Relaxed point defects in Sc2SiS (I41/amd)

Each is one defect in a periodic cell, named by the atoms that it adds and removes. Nearby atoms may have rearranged, and its site needn't be the most stable one. Unless it was free, the lattice is the bulk crystal's, which may come from another functional.

One S vacancy (S11Sc24Si12, net moment 1 μB), relaxed in r2SCAN:
47
Lattice="2.6766 -8.0297 -5.3529 2.6766 8.0297 -5.3529 8.0297 -2.6766 5.3529" pbc="T T T"
Sc 5.354 0 -8.101
Si 5.352 -2.663 -7.994
Si 5.354 2.663 -7.995
Sc 2.685 -5.355 -5.355
S 5.358 -5.375 -5.351
Si 2.693 -2.663 -5.352
Si 8.015 -2.66 -5.354
Sc 8.162 -0.001 -5.385
Si 2.689 2.663 -5.352
Sc 5.353 -2.81 -5.318
Sc 10.705 -2.688 -5.349
Si 8.013 2.659 -5.35
Sc 5.354 2.81 -5.316
S 5.35 -8.03 -2.679
Sc 8.052 -8.029 -2.667
Sc 5.351 -5.376 -2.669
Si 8.03 -5.353 -2.672
Sc 10.709 -5.347 -2.683
Sc 2.68 -2.668 -2.68
S 5.349 -2.672 -2.678
Sc 8.007 -2.672 -2.683
S 10.711 -2.676 -2.677
Si 2.687 0 -2.716
Si 8.018 0.001 -2.711
Sc 10.716 -0.005 -2.675
Sc 2.687 2.669 -2.677
S 5.352 2.672 -2.677
Sc 8.025 2.673 -2.669
S 10.706 2.675 -2.673
Sc 5.346 5.374 -2.672
Sc 5.352 0.001 -2.611
S 8.057 -8.029 0.005
Sc 8.031 -5.354 0.013
S 2.671 -2.655 0.001
Sc 5.344 -2.676 -0.005
S 8.004 -2.678 -0.008
Sc 10.572 -2.676 -0.043
Sc 2.678 0 -0.009
Si 5.355 0 0.015
Sc 8.031 0.014 0.002
Sc 5.364 2.676 0
S 8.03 2.677 0.001
Sc 10.693 2.678 -0.004
Si 5.351 -2.676 2.675
Sc 8.022 -2.678 2.66
S 8.036 0.001 2.675
Si 8.032 -2.677 5.331
